Relaxed structures from a DFT study of gaseous BH3(NMe3); name: trihydrido(trimethylamine)boron

They can include metastable forms and fragments. An ion may have rearranged or come apart. Learned potentials proposed many of the starting structures.

The neutral form of BH3(NMe3) (1 B, 3 C, 12 H and 1 N atoms, singlet), relaxed in ωB97X-D3(BJ):
17
pbc="F F F"
B -0.266 -1.495 -0.52
H -1.47 -1.572 -0.691
H 0.139 -2.226 0.366
H 0.371 -1.599 -1.553
C 1.454 0.225 0.249
N 0.006 0.036 0.013
C -0.733 0.257 1.274
C -0.457 1.002 -1.007
H 1.787 -0.508 0.995
H 1.991 0.041 -0.69
H 1.657 1.247 0.607
H -0.391 -0.476 2.015
H -0.562 1.28 1.647
H -1.802 0.098 1.088
H -0.282 2.036 -0.667
H 0.087 0.815 -1.941
H -1.527 0.839 -1.185

The cation of BH3(NMe3) (1 B, 3 C, 12 H and 1 N atoms, charge +1, doublet), relaxed in ωB97X-D3(BJ):
17
pbc="F F F"
B -0.186 -1.444 -0.352
H -1.193 -1.649 -1.112
H 0.142 -2.304 0.391
H -0.113 -1.666 -1.609
C 1.486 0.244 0.286
N 0.019 0.031 0.04
C -0.74 0.28 1.313
C -0.455 0.977 -1.019
H 1.822 -0.447 1.069
H 2.038 0.051 -0.643
H 1.644 1.284 0.606
H -0.379 -0.41 2.086
H -0.572 1.32 1.628
H -1.809 0.112 1.133
H -0.283 2.009 -0.684
H 0.106 0.793 -1.944
H -1.527 0.819 -1.19
